Relaxed structures from a DFT study of gaseous MnI(CO)5; name: pentacarbonyliodomanganese

They can include metastable forms and fragments. An ion may have rearranged or come apart. Learned potentials proposed many of the starting structures.

The neutral form of MnI(CO)5 (5 C, 1 I, 1 Mn and 5 O atoms, singlet), relaxed in ωB97X-D3(BJ):
12
pbc="F F F"
Mn -0.034 -0.036 -0.01
I -1.808 -1.956 -0.442
C 1.09 -1.006 -1.16
O 1.754 -1.604 -1.853
C 1.187 1.28 0.29
O 1.951 2.101 0.477
C -1.343 0.733 1.097
O -2.143 1.178 1.76
C 0.545 -1.093 1.43
O 0.877 -1.743 2.293
C -0.801 0.822 -1.494
O -1.275 1.325 -2.389

The cation of MnI(CO)5 (5 C, 1 I, 1 Mn and 5 O atoms, charge +1, doublet), relaxed in ωB97X-D3(BJ):
12
pbc="F F F"
Mn -0.084 -0.09 -0.02
I -1.775 -1.911 -0.43
C 1.136 -1.08 -1.16
O 1.818 -1.683 -1.815
C 1.227 1.317 0.298
O 1.982 2.124 0.481
C -1.414 0.782 1.091
O -2.21 1.265 1.716
C 0.581 -1.16 1.455
O 0.948 -1.807 2.294
C -0.863 0.858 -1.523
O -1.344 1.385 -2.387

The anion of MnI(CO)5 (5 C, 1 I, 1 Mn and 5 O atoms, charge -1, doublet), relaxed in ωB97X-D3(BJ):
12
pbc="F F F"
Mn 0.06 0.068 0.013
I -2.039 -2.276 -0.46
C 1.064 -0.968 -1.144
O 1.713 -1.584 -1.854
C 1.247 1.387 0.277
O 2.011 2.233 0.446
C -1.3 0.704 1.092
O -2.118 1.127 1.768
C 0.583 -1.041 1.397
O 0.93 -1.701 2.262
C -0.815 0.788 -1.448
O -1.334 1.263 -2.349
